Relaxed point defects in KNaPrNbO5 (P4/nmm)

Each is one defect in a periodic cell, named by the atoms that it adds and removes. Nearby atoms may have rearranged, and its site needn't be the most stable one. Unless it was free, the lattice is the bulk crystal's, which may come from another functional.

One interstitial Nb atom (K8Na8Nb9O40Pr8, charge -1, atomic moments summing to 1.6 μB), loosely relaxed in r2SCAN:
73
Lattice="-11.532 0 0 0 -11.532 0 -5.766 -5.766 8.2605" pbc="T T T"
K -9.99 -7.274 0.122
O -1.482 -7.27 0.21
O -7.006 -7.201 0.182
K -4.433 -1.355 0.243
O -1.446 -1.392 0.23
K -7.181 -4.473 0.272
O -7.18 -1.021 0.279
Nb -7.796 -10.656 1.329
Na -10.357 -10.142 2.027
Na -4.453 -10.015 1.962
Nb -7.131 -7.5 2.04
Na -10.098 -4.396 2.034
Na -4.335 -4.354 2.016
Nb -1.486 -12.966 2.083
Nb -1.484 -7.231 2.063
Nb -7.328 -13.025 2.188
O -2.866 -11.646 2.616
O -8.565 -8.83 2.58
O -11.68 -8.55 2.642
O -8.531 -6.134 2.563
O -5.859 -5.969 2.649
O -11.679 -5.892 2.618
O -11.666 -2.773 2.647
O -2.796 -2.789 2.643
O -5.842 -2.747 2.577
O -6.05 -11.478 2.678
O -2.814 -8.536 2.72
O -2.798 -5.878 2.655
O -8.62 -2.878 2.711
O -11.729 -11.653 2.778
O -8.658 -11.594 3.003
O -5.86 -8.55 3.13
Pr -7.087 -4.432 4.049
Pr -13.023 -4.345 4.04
Pr -4.368 -12.987 4.115
Pr -13.04 -10.074 4.139
Pr -10.085 -7.259 4.05
Pr -10.141 -12.998 4.168
Pr -4.298 -7.133 4.201
Pr -7.189 -10.119 4.394
O -11.343 -5.663 5.44
O -8.668 -5.693 5.413
O -11.36 -14.549 5.493
O -8.685 -14.536 5.523
O -14.516 -11.422 5.481
O -11.472 -8.751 5.49
O -5.668 -14.559 5.551
O -14.499 -14.421 5.557
O -5.619 -11.48 5.646
O -11.433 -11.405 5.585
O -14.535 -8.75 5.637
O -8.81 -8.726 5.567
O -14.391 -5.664 5.625
O -5.628 -5.692 5.723
O -8.779 -11.418 5.852
O -5.677 -8.808 5.909
Nb -9.963 -4.369 6.045
Nb -15.805 -4.302 6.139
Na -7.179 -13.022 6.244
Na -12.979 -12.873 6.212
Nb -15.814 -10.127 6.243
Nb -10.148 -10.045 6.206
Na -12.906 -7.195 6.328
Na -7.242 -7.22 6.273
K -12.743 -15.502 7.331
O -9.956 -15.886 7.9
K -15.88 -7.237 8.048
O -15.287 -15.96 8.115
K -10.032 -12.921 8.092
O -15.71 -10.233 8.088
O -10.206 -9.949 8.054
K -7.209 -15.871 8.155
K -7.202 -10.087 8.255

One interstitial Nb atom (K8Na8Nb9O40Pr8, charge -3), loosely relaxed in r2SCAN:
73
Lattice="-11.532 0 0 0 -11.532 0 -5.766 -5.766 8.2605" pbc="T T T"
K -9.924 -7.318 0.077
O -6.982 -7.228 0.185
O -1.485 -7.248 0.187
O -1.44 -1.393 0.223
O -7.101 -0.92 0.3
K -7.184 -4.522 0.402
K -4.469 -1.344 0.358
Nb -7.809 -10.649 1.368
Na -10.407 -10.132 1.966
Na -4.462 -9.982 1.978
Nb -1.477 -7.217 2.044
Na -4.34 -4.352 2.027
Nb -1.48 -12.963 2.081
Nb -7.127 -7.567 2.05
Na -10.12 -4.4 2.051
Nb -7.354 -13.02 2.22
O -8.546 -6.17 2.513
O -5.842 -2.782 2.52
O -2.864 -11.636 2.604
O -6.038 -11.441 2.589
O -8.647 -8.832 2.559
O -11.692 -8.551 2.621
O -5.869 -5.981 2.617
O -11.69 -5.889 2.623
O -2.801 -5.865 2.608
O -2.809 -2.772 2.619
O -2.817 -8.513 2.704
O -11.681 -2.771 2.664
O -11.727 -11.645 2.772
O -8.642 -2.929 2.769
O -8.727 -11.537 2.97
O -5.852 -8.536 3.207
Pr -10.06 -7.263 4.02
Pr -7.046 -4.38 4.042
Pr -4.404 -13.032 4.117
Pr -13.058 -10.068 4.127
Pr -13.129 -4.342 4.079
Pr -10.108 -13.018 4.172
Pr -4.292 -7.035 4.188
Pr -7.187 -10.195 4.364
O -11.342 -5.673 5.42
O -8.664 -5.698 5.392
O -11.353 -14.551 5.497
O -14.508 -11.414 5.464
O -11.477 -8.75 5.458
O -8.684 -14.54 5.584
O -5.699 -14.538 5.609
O -14.496 -14.369 5.629
O -11.443 -11.4 5.567
O -14.535 -8.739 5.63
O -8.815 -8.742 5.569
O -5.595 -11.481 5.67
O -14.348 -5.718 5.702
O -5.643 -5.701 5.767
O -8.803 -11.428 5.885
O -5.692 -8.832 5.98
Nb -9.966 -4.387 6.036
Nb -4.287 -4.296 6.11
Na -7.183 -13.002 6.212
Na -12.966 -12.861 6.213
Nb -10.164 -10.042 6.197
Nb -15.801 -10.12 6.254
Na -7.247 -7.234 6.254
Na -12.861 -7.201 6.351
K -12.719 -15.534 7.33
O -9.951 -15.918 7.898
O -10.235 -9.953 8.049
K -15.792 -7.189 7.952
O -15.159 -15.989 8.134
K -7.226 -15.866 8.089
K -10.033 -12.926 8.083
O -15.673 -10.247 8.102
K -7.197 -10.076 8.196

One interstitial Nb atom (K8Na8Nb9O40Pr8, charge +5), loosely relaxed in r2SCAN:
73
Lattice="-11.532 0 0 0 -11.532 0 -5.766 -5.766 8.2605" pbc="T T T"
K -7.196 -4.339 0.032
K -1.406 -10.198 0.086
K -1.449 -4.356 0.085
K -10.102 -1.329 0.125
K -7.26 -10.184 0.166
O -7.489 -7.257 0.32
O -7.117 -1.568 0.292
O -1.554 -1.559 0.285
K -4.322 -7.418 0.371
O -1.012 -7.332 0.379
Na -10.223 -8.386 1.188
Na -4.315 -4.382 1.871
Na -10.082 -4.47 2.025
Na -4.328 -10.167 2.078
Nb -7.256 -7.213 2.144
Nb -7.158 -1.564 2.108
Nb -1.49 -1.522 2.102
O -11.471 -11.529 2.19
Nb -12.905 -7.224 2.184
O -8.783 -11.679 2.277
O -5.952 -5.885 2.538
O -2.69 -5.882 2.503
O -5.823 -2.832 2.643
O -2.799 -2.819 2.648
O -5.962 -8.563 2.676
O -2.724 -8.545 2.692
O -6.008 -11.672 2.798
O -2.671 -11.661 2.809
O -8.792 -8.94 2.83
O -8.51 -2.837 2.781
O -11.639 -2.75 2.769
O -11.452 -8.843 2.941
Nb -10.097 -10.519 3.045
O -8.613 -6.107 2.951
O -11.58 -6.047 2.968
Pr -4.326 -12.997 4.103
Pr -4.327 -7.151 4.147
Pr -10.049 -13.365 4.234
Pr -13.208 -10.008 4.239
Pr -6.986 -10.024 4.242
Pr -7.202 -4.369 4.234
Pr -12.966 -4.337 4.209
Pr -10.111 -7.17 4.47
O -11.242 -11.188 4.747
O -8.938 -11.196 4.785
O -14.519 -14.478 5.519
O -5.649 -14.498 5.517
O -14.526 -5.63 5.469
O -5.642 -5.644 5.519
O -5.641 -8.653 5.568
O -14.557 -8.64 5.586
O -11.423 -14.55 5.683
O -8.731 -14.55 5.718
O -5.648 -11.357 5.685
O -14.528 -11.34 5.693
O -8.748 -5.664 5.747
O -11.436 -5.669 5.762
O -11.484 -8.815 5.923
O -8.716 -8.796 5.878
Nb -10.089 -10.08 6.135
Nb -4.311 -4.295 6.126
Na -12.971 -13.026 6.319
Nb -15.862 -9.961 6.251
Nb -10.093 -15.901 6.353
Na -7.146 -13.049 6.384
Na -13.05 -7.158 6.376
Na -7.146 -7.177 6.369
K -15.771 -12.747 7.491
O -10.07 -10.652 7.875
O -15.828 -15.759 7.97
O -15.868 -9.97 8.087
O -10.096 -15.905 8.181
K -10.099 -7.264 8.241

One interstitial Nb atom (K8Na8Nb9O40Pr8, charge -2, atomic moments summing to 0.9 μB), loosely relaxed in r2SCAN:
73
Lattice="-11.532 0 0 0 -11.532 0 -5.766 -5.766 8.2605" pbc="T T T"
K -1.431 -4.313 0.006
K -9.953 -7.309 0.054
O -1.459 -7.266 0.196
O -6.992 -7.221 0.177
O -1.434 -1.383 0.223
K -7.185 -4.493 0.316
K -4.442 -1.347 0.289
O -7.162 -0.999 0.289
Nb -7.812 -10.668 1.335
Na -10.366 -10.135 2.007
Na -4.461 -10.007 1.975
Nb -7.138 -7.523 2.037
Nb -1.472 -7.229 2.05
Na -10.124 -4.396 2.048
Na -4.342 -4.347 2.029
Nb -1.475 -12.96 2.078
Nb -7.339 -13.028 2.203
O -8.551 -6.157 2.525
O -5.834 -2.739 2.532
O -2.859 -11.64 2.612
O -8.573 -8.841 2.596
O -11.676 -8.552 2.639
O -5.88 -5.976 2.604
O -11.694 -5.889 2.636
O -2.803 -5.876 2.596
O -2.798 -2.776 2.611
O -6.05 -11.474 2.68
O -2.811 -8.527 2.709
O -8.634 -2.889 2.722
O -11.678 -2.77 2.658
O -11.722 -11.643 2.78
O -8.672 -11.58 3.015
O -5.863 -8.538 3.155
Pr -10.084 -7.255 4.041
Pr -7.058 -4.422 4.041
Pr -4.358 -13.023 4.118
Pr -13.05 -10.07 4.134
Pr -13.118 -4.348 4.067
Pr -10.146 -13.011 4.165
Pr -4.29 -7.06 4.183
Pr -7.183 -10.129 4.398
O -11.342 -5.671 5.449
O -8.669 -5.691 5.392
O -11.36 -14.552 5.498
O -8.688 -14.531 5.536
O -5.693 -14.547 5.548
O -14.507 -11.414 5.483
O -11.474 -8.755 5.483
O -14.5 -14.379 5.619
O -11.427 -11.404 5.584
O -14.546 -8.744 5.631
O -8.815 -8.725 5.568
O -5.606 -11.489 5.65
O -14.37 -5.709 5.686
O -5.657 -5.7 5.739
O -8.774 -11.415 5.875
O -5.698 -8.827 5.946
Nb -9.964 -4.374 6.041
Nb -4.3 -4.301 6.09
Na -7.178 -13.018 6.236
Na -12.965 -12.869 6.216
Nb -15.812 -10.124 6.248
Nb -10.149 -10.042 6.209
Na -12.889 -7.208 6.341
Na -7.25 -7.225 6.268
K -12.744 -15.527 7.321
O -9.947 -15.896 7.901
K -15.836 -7.199 7.983
O -15.204 -15.971 8.147
K -7.206 -15.87 8.137
K -10.024 -12.923 8.1
O -15.696 -10.237 8.095
O -10.215 -9.94 8.057

One interstitial Nb atom (K8Na8Nb9O40Pr8, atomic moments summing to 0.9 μB), loosely relaxed in r2SCAN:
73
Lattice="-11.532 0 0 0 -11.532 0 -5.766 -5.766 8.2605" pbc="T T T"
O -1.487 -7.276 0.219
K -10.029 -7.226 0.195
O -7.012 -7.189 0.181
K -7.184 -4.462 0.227
K -4.442 -1.356 0.207
O -1.467 -1.392 0.232
O -7.195 -0.998 0.265
Nb -7.782 -10.646 1.337
Na -4.443 -10.019 1.949
Nb -7.132 -7.484 2.039
Na -10.078 -4.392 2.028
Na -4.331 -4.356 1.995
Nb -1.502 -12.962 2.083
Na -10.366 -10.134 2.073
Nb -1.493 -7.229 2.07
Nb -7.327 -13.029 2.182
O -2.88 -11.65 2.629
O -6.07 -11.446 2.621
O -8.557 -8.837 2.552
O -8.524 -6.133 2.587
O -11.659 -5.893 2.598
O -11.65 -2.763 2.626
O -5.843 -2.748 2.634
O -11.685 -8.541 2.665
O -2.814 -8.546 2.721
O -5.854 -5.962 2.69
O -2.794 -5.879 2.681
O -8.608 -2.884 2.716
O -2.793 -2.796 2.668
O -11.742 -11.652 2.774
O -8.678 -11.604 2.98
O -5.861 -8.564 3.099
Pr -12.932 -4.331 3.986
Pr -4.368 -12.967 4.118
Pr -13.035 -10.073 4.148
Pr -10.088 -7.26 4.067
Pr -7.11 -4.436 4.062
Pr -10.137 -12.989 4.179
Pr -4.312 -7.202 4.186
Pr -7.202 -10.132 4.386
O -11.342 -5.661 5.439
O -8.66 -5.698 5.432
O -11.351 -14.55 5.484
O -14.494 -14.492 5.512
O -8.67 -14.539 5.517
O -14.515 -11.432 5.496
O -11.476 -8.745 5.507
O -14.429 -5.598 5.524
O -5.602 -14.602 5.598
O -5.621 -11.481 5.622
O -11.436 -11.403 5.581
O -14.535 -8.752 5.643
O -8.809 -8.731 5.554
O -5.557 -5.689 5.722
O -8.783 -11.424 5.836
O -5.674 -8.809 5.876
Nb -9.949 -4.366 6.047
Nb -15.734 -15.86 6.218
Na -7.164 -13.032 6.246
Na -12.982 -12.881 6.199
Nb -15.817 -10.133 6.242
Nb -10.149 -10.047 6.204
Na -12.928 -7.175 6.305
Na -7.23 -7.218 6.273
K -12.696 -15.468 7.362
O -9.959 -15.874 7.899
O -15.423 -15.921 8.113
K -10.023 -12.915 8.081
O -15.731 -10.227 8.085
O -10.202 -9.96 8.05
K -15.936 -7.303 8.132
K -7.218 -15.871 8.181
K -7.218 -10.094 8.233

One interstitial Nb atom (K8Na8Nb9O40Pr8, charge +2, atomic moments summing to 0.9 μB), loosely relaxed in r2SCAN:
73
Lattice="-11.532 0 0 0 -11.532 0 -5.766 -5.766 8.2605" pbc="T T T"
K -1.43 -10.197 0.02
K -7.223 -10.173 0.093
K -7.166 -4.311 0.066
K -1.515 -4.305 0.092
O -7.517 -7.29 0.324
K -4.358 -7.346 0.345
O -7.147 -1.496 0.283
O -1.5 -1.476 0.285
K -10.083 -1.323 0.251
O -0.998 -7.384 0.361
Na -10.215 -8.552 1.174
Na -4.33 -4.379 1.896
Na -4.305 -10.155 2.042
Na -10.096 -4.477 2.016
Nb -12.964 -1.486 2.119
Nb -7.199 -1.51 2.117
Nb -12.879 -7.262 2.18
Nb -7.314 -7.263 2.163
O -11.509 -11.694 2.462
O -8.63 -11.708 2.493
O -2.7 -5.917 2.506
O -5.926 -8.579 2.629
O -5.962 -5.924 2.574
O -2.733 -8.57 2.669
O -11.656 -2.877 2.673
O -8.51 -2.899 2.671
O -5.845 -2.826 2.709
O -2.787 -2.816 2.694
O -5.884 -11.68 2.756
O -2.726 -11.668 2.796
O -8.687 -8.771 2.84
O -11.516 -8.762 2.922
O -11.59 -6.02 2.937
O -8.609 -6.028 2.923
Nb -10.087 -10.387 3.292
Pr -10.077 -13.237 4.108
Pr -4.315 -13.023 4.081
Pr -4.337 -7.175 4.08
Pr -13.147 -10.074 4.23
Pr -7.028 -10.115 4.167
Pr -7.214 -4.358 4.174
Pr -12.957 -4.338 4.167
Pr -10.098 -7.229 4.453
O -11.345 -11.323 5.046
O -8.853 -11.279 5.032
O -14.534 -5.653 5.43
O -14.561 -8.671 5.541
O -5.659 -8.691 5.496
O -5.644 -5.661 5.483
O -14.509 -14.504 5.569
O -11.43 -14.537 5.608
O -8.738 -14.527 5.627
O -5.65 -14.514 5.57
O -14.539 -11.358 5.696
O -5.648 -11.381 5.669
O -11.434 -5.652 5.749
O -8.739 -5.645 5.741
O -11.525 -8.737 5.926
O -8.713 -8.707 5.936
Nb -10.103 -10.028 6.109
Nb -4.313 -4.33 6.111
Nb -4.344 -9.968 6.213
Nb -10.087 -15.855 6.278
Na -12.898 -12.952 6.268
Na -7.219 -12.989 6.312
Na -13.061 -7.16 6.343
Na -7.129 -7.181 6.34
K -15.787 -12.764 7.513
O -10.105 -10.593 7.925
O -15.83 -15.88 7.96
O -10.086 -15.826 8.121
O -15.893 -9.952 8.054
K -10.092 -7.222 8.234

One interstitial Nb atom (K8Na8Nb9O40Pr8, charge +4, atomic moments summing to 0.8 μB), loosely relaxed in r2SCAN:
73
Lattice="-11.532 0 0 0 -11.532 0 -5.766 -5.766 8.2605" pbc="T T T"
K -1.426 -10.212 0.047
K -7.251 -10.171 0.148
K -7.183 -4.309 0.051
K -1.484 -4.32 0.09
K -10.087 -1.335 0.218
K -4.344 -7.371 0.337
O -7.46 -7.253 0.302
O -7.115 -1.533 0.294
O -1.532 -1.507 0.295
O -0.981 -7.386 0.38
Na -10.312 -8.504 1.135
Na -4.323 -4.362 1.892
Na -10.092 -4.471 2.021
Na -4.313 -10.158 2.059
Nb -7.275 -7.223 2.133
Nb -12.997 -1.491 2.118
Nb -7.17 -1.527 2.116
Nb -12.903 -7.235 2.182
O -8.685 -11.671 2.398
O -11.486 -11.585 2.368
O -5.954 -5.899 2.54
O -2.699 -5.892 2.465
O -5.966 -8.572 2.659
O -2.722 -8.553 2.7
O -8.511 -2.852 2.729
O -11.639 -2.791 2.725
O -5.837 -2.821 2.686
O -2.783 -2.805 2.676
O -5.935 -11.673 2.787
O -2.697 -11.657 2.81
O -8.765 -8.877 2.79
O -8.615 -6.078 2.923
O -11.481 -8.813 2.951
O -11.591 -6.038 2.957
Nb -10.072 -10.44 3.145
Pr -4.32 -13.004 4.11
Pr -4.337 -7.167 4.117
Pr -10.062 -13.328 4.186
Pr -6.992 -10.066 4.212
Pr -7.205 -4.362 4.205
Pr -12.959 -4.333 4.191
Pr -13.181 -10.038 4.251
Pr -10.105 -7.199 4.449
O -8.928 -11.218 4.85
O -11.307 -11.292 4.928
O -14.528 -5.646 5.423
O -5.648 -14.513 5.543
O -5.651 -8.67 5.536
O -5.645 -5.657 5.487
O -11.423 -14.557 5.641
O -14.509 -14.494 5.551
O -14.563 -8.654 5.576
O -8.732 -14.543 5.675
O -5.658 -11.37 5.692
O -14.542 -11.347 5.697
O -8.742 -5.66 5.734
O -11.431 -5.672 5.752
O -11.51 -8.783 5.913
O -8.722 -8.775 5.872
Nb -10.116 -10.066 6.123
Nb -4.31 -4.321 6.108
Nb -15.873 -9.962 6.241
Nb -10.089 -15.893 6.317
Na -12.921 -12.977 6.273
Na -7.157 -13.042 6.375
Na -13.057 -7.158 6.363
Na -7.147 -7.189 6.355
K -15.732 -12.738 7.529
O -10.085 -10.585 7.9
O -15.828 -15.857 7.954
O -15.881 -9.957 8.079
O -10.087 -15.873 8.15
K -10.096 -7.251 8.245

Pr in place of one K atom (K7Na8Nb8O40Pr9, charge +2), loosely relaxed in r2SCAN:
72
Lattice="-11.532 0 0 0 -11.532 0 -5.766 -5.766 8.2605" pbc="T T T"
Pr -7.206 -10.079 0.046
K -1.445 -10.098 0.006
K -4.275 -1.497 0.018
O -7.205 -7.631 0.225
O -1.445 -7.254 0.237
O -1.439 -1.412 0.242
O -7.216 -1.004 0.228
Na -10.123 -10.093 2.029
Na -4.294 -10.092 2.029
Na -10.08 -4.326 1.99
Na -4.338 -4.328 1.99
Nb -12.974 -12.966 2.096
Nb -7.212 -12.912 2.105
Nb -7.207 -7.268 2.105
Nb -12.976 -7.221 2.091
O -11.636 -11.636 2.688
O -8.53 -11.596 2.707
O -5.89 -11.592 2.695
O -2.781 -11.637 2.685
O -11.637 -8.55 2.686
O -8.522 -8.596 2.686
O -5.889 -8.593 2.69
O -2.78 -8.55 2.692
O -11.634 -5.884 2.666
O -8.531 -5.917 2.658
O -5.888 -5.916 2.67
O -2.785 -5.884 2.673
O -11.632 -2.77 2.682
O -2.784 -2.772 2.675
O -8.529 -2.739 2.659
O -5.888 -2.734 2.652
Pr -12.974 -4.326 4.023
Pr -10.107 -12.964 4.131
Pr -4.314 -12.964 4.127
Pr -12.974 -10.091 4.127
Pr -10.108 -7.224 4.123
Pr -4.313 -7.223 4.127
Pr -7.207 -4.326 4.135
Pr -7.208 -10.093 4.232
O -11.469 -5.65 5.534
O -14.478 -5.646 5.547
O -14.477 -14.535 5.555
O -11.478 -14.54 5.563
O -8.808 -14.54 5.599
O -5.615 -14.54 5.594
O -14.519 -11.43 5.562
O -11.432 -11.43 5.566
O -8.765 -11.433 5.585
O -5.653 -11.434 5.577
O -14.518 -8.752 5.569
O -11.434 -8.753 5.563
O -5.652 -8.751 5.574
O -8.768 -8.75 5.569
O -8.799 -5.646 5.596
O -5.617 -5.647 5.608
Na -12.976 -12.946 6.227
Nb -10.104 -10.09 6.158
Nb -4.314 -10.093 6.157
Na -12.973 -7.233 6.23
Nb -15.787 -4.328 6.152
Nb -10.165 -4.333 6.152
Na -7.209 -12.99 6.261
Na -7.212 -7.199 6.263
O -15.412 -15.859 8.033
O -10.535 -15.872 8.032
O -15.821 -10.091 8.011
O -10.133 -10.086 8.012
K -10.038 -12.923 8.239
K -15.912 -12.92 8.257
K -12.978 -10.09 8.253
K -7.211 -10.098 8.256
K -15.909 -7.26 8.251

Pr in place of one K atom (K7Na8Nb8O40Pr9), loosely relaxed in r2SCAN:
72
Lattice="-11.532 0 0 0 -11.532 0 -5.766 -5.766 8.2605" pbc="T T T"
K -1.449 -4.335 0.136
K -10.061 -1.419 0.108
K -4.377 -1.423 0.124
O -1.445 -7.364 0.216
O -7.21 -7.134 0.239
O -1.452 -1.316 0.228
O -7.21 -1.001 0.271
Pr -7.213 -10.3 0.784
Na -10.232 -10.069 1.983
Na -4.203 -10.066 1.983
Na -10.062 -4.352 2.006
Na -4.368 -4.355 2.007
Nb -12.984 -12.932 2.082
Nb -1.45 -7.252 2.066
Nb -7.214 -7.181 2.101
Nb -7.224 -1.605 2.24
O -8.607 -11.542 2.441
O -5.841 -11.526 2.428
O -8.518 -8.622 2.478
O -5.911 -8.618 2.489
O -11.64 -5.897 2.549
O -2.79 -5.896 2.546
O -11.636 -2.755 2.562
O -2.797 -2.757 2.563
O -11.654 -11.626 2.77
O -2.784 -11.627 2.766
O -11.654 -8.552 2.772
O -2.777 -8.551 2.77
O -8.545 -5.912 2.829
O -5.886 -5.91 2.832
O -8.591 -2.853 2.818
O -5.844 -2.848 2.792
Pr -12.984 -4.308 3.961
Pr -10.053 -12.944 4.13
Pr -4.388 -12.949 4.127
Pr -10.115 -7.226 4.129
Pr -4.322 -7.229 4.13
Pr -7.216 -10.298 4.182
Pr -12.985 -10.094 4.185
Pr -7.215 -4.339 4.294
O -14.509 -14.513 5.406
O -11.46 -14.516 5.403
O -8.768 -8.794 5.444
O -14.497 -5.653 5.37
O -11.472 -5.652 5.372
O -5.671 -8.794 5.454
O -14.532 -11.41 5.641
O -11.435 -11.408 5.641
O -8.787 -11.446 5.613
O -5.648 -11.445 5.609
O -14.522 -8.725 5.648
O -11.447 -8.726 5.653
O -8.834 -5.667 5.738
O -5.604 -5.671 5.748
O -8.828 -14.561 5.773
O -5.608 -14.564 5.757
Na -12.984 -13.019 6.235
Na -7.215 -12.996 6.218
Nb -10.1 -10.063 6.179
Nb -4.334 -10.066 6.178
Na -7.221 -7.275 6.248
Nb -15.718 -4.332 6.161
Nb -10.251 -4.331 6.162
Na -12.985 -7.11 6.297
O -15.353 -15.859 8.017
K -7.219 -15.884 7.959
O -10.62 -15.848 8.017
O -15.896 -10.044 8.033
O -10.059 -10.044 8.033
K -12.984 -10.052 8.06
K -15.868 -12.951 8.197
K -10.083 -12.947 8.186

Pr in place of one K atom (K7Na8Nb8O40Pr9, charge -2), loosely relaxed in r2SCAN:
72
Lattice="-11.532 0 0 0 -11.532 0 -5.766 -5.766 8.2605" pbc="T T T"
K -1.431 -4.334 0.094
O -7.255 -7.793 0.24
O -1.485 -7.369 0.214
K -9.974 -7.234 0.182
K -4.4 -1.4 0.158
O -1.411 -1.29 0.213
O -7.197 -0.955 0.236
Pr -7.263 -10.116 0.79
Na -10.255 -10.118 1.966
Na -4.179 -10.053 1.97
Na -4.329 -4.354 2.013
Na -10.073 -4.309 2.008
Nb -12.973 -12.929 2.071
Nb -12.964 -7.254 2.071
Nb -7.248 -13.065 2.206
Nb -7.112 -7.13 2.201
O -5.87 -11.445 2.422
O -8.526 -8.766 2.423
O -8.678 -11.601 2.467
O -11.635 -5.875 2.485
O -2.765 -2.773 2.506
O -5.725 -8.564 2.555
O -8.553 -5.853 2.59
O -2.779 -5.911 2.586
O -11.618 -2.739 2.564
O -2.79 -11.635 2.728
O -11.61 -8.54 2.731
O -5.826 -2.796 2.652
O -11.671 -11.622 2.808
O -2.728 -8.562 2.818
O -8.567 -2.848 2.807
O -5.816 -5.812 2.877
Pr -12.964 -4.322 3.959
Pr -10.013 -12.93 4.128
Pr -4.442 -12.926 4.088
Pr -9.917 -7.261 4.051
Pr -12.966 -10.093 4.203
Pr -7.197 -10.113 4.158
Pr -4.358 -7.242 4.157
Pr -7.196 -4.328 4.235
O -14.524 -14.501 5.329
O -11.401 -5.677 5.308
O -11.457 -14.534 5.404
O -14.459 -5.635 5.412
O -14.503 -11.429 5.609
O -8.762 -11.398 5.591
O -5.634 -11.42 5.579
O -8.761 -8.771 5.563
O -5.641 -8.791 5.594
O -11.426 -8.749 5.615
O -5.623 -14.56 5.667
O -8.818 -14.529 5.749
O -11.428 -11.443 5.688
O -14.495 -8.739 5.703
O -8.767 -5.628 5.655
O -5.574 -5.662 5.792
Nb -15.716 -4.312 6.135
Nb -10.214 -4.339 6.118
Na -7.197 -12.961 6.192
Nb -15.832 -10.101 6.206
Nb -10.101 -10.075 6.201
Na -7.2 -7.23 6.193
Na -13.004 -13.08 6.291
Na -12.922 -7.092 6.27
K -7.24 -15.862 7.916
O -15.426 -15.85 7.999
O -10.464 -15.892 7.982
O -15.846 -10.115 8.061
O -10.08 -10.067 8.059
K -10.177 -13.013 8.178
K -12.975 -10.001 8.181
K -15.788 -7.165 8.24

Pr in place of one K atom (K7Na8Nb8O40Pr9, charge -1, atomic moments summing to 0.8 μB), loosely relaxed in r2SCAN:
72
Lattice="-11.532 0 0 0 -11.532 0 -5.766 -5.766 8.2605" pbc="T T T"
K -1.449 -4.337 0.125
K -10.047 -1.409 0.093
K -4.389 -1.413 0.112
O -1.447 -7.366 0.207
O -7.214 -7.055 0.176
O -1.451 -1.317 0.227
O -7.213 -1.031 0.279
Pr -7.214 -10.243 0.868
Na -10.236 -10.076 1.983
Na -4.196 -10.076 1.984
Nb -7.214 -7.178 2.04
Na -10.053 -4.359 2.017
Na -4.377 -4.36 2.018
Nb -12.982 -12.936 2.082
Nb -1.45 -7.252 2.06
Nb -7.222 -1.6 2.236
O -8.626 -11.572 2.444
O -5.815 -11.565 2.433
O -8.515 -8.672 2.493
O -5.911 -8.665 2.5
O -11.643 -5.896 2.533
O -2.788 -5.896 2.532
O -11.635 -2.76 2.556
O -2.796 -2.76 2.556
O -11.655 -11.63 2.769
O -2.779 -11.63 2.766
O -11.655 -8.551 2.766
O -2.775 -8.553 2.765
O -8.588 -2.863 2.817
O -5.847 -2.859 2.799
O -8.56 -5.889 2.875
O -5.872 -5.886 2.879
Pr -12.985 -4.315 3.965
Pr -10.035 -12.944 4.128
Pr -4.404 -12.947 4.126
Pr -10.076 -7.229 4.102
Pr -4.359 -7.233 4.104
Pr -7.217 -10.275 4.166
Pr -12.984 -10.087 4.19
Pr -7.215 -4.367 4.263
O -14.509 -14.515 5.394
O -11.463 -14.518 5.396
O -14.507 -5.657 5.351
O -11.463 -5.657 5.35
O -8.765 -8.787 5.476
O -5.675 -8.787 5.484
O -14.531 -11.406 5.629
O -11.436 -11.406 5.631
O -8.791 -11.445 5.629
O -5.644 -11.443 5.627
O -14.52 -8.724 5.648
O -11.45 -8.727 5.655
O -8.835 -14.559 5.775
O -5.603 -14.562 5.76
O -8.835 -5.673 5.77
O -5.604 -5.676 5.78
Na -12.987 -13.015 6.206
Na -7.217 -12.996 6.205
Nb -10.102 -10.062 6.185
Nb -4.333 -10.063 6.182
Nb -15.72 -4.334 6.163
Nb -10.25 -4.334 6.163
Na -7.222 -7.271 6.251
Na -12.982 -7.092 6.299
K -7.22 -15.883 7.941
O -15.386 -15.85 8.022
O -10.585 -15.843 8.021
O -15.886 -10.043 8.04
O -10.07 -10.045 8.041
K -12.984 -10.026 8.076
K -15.855 -12.95 8.196
K -10.103 -12.95 8.184
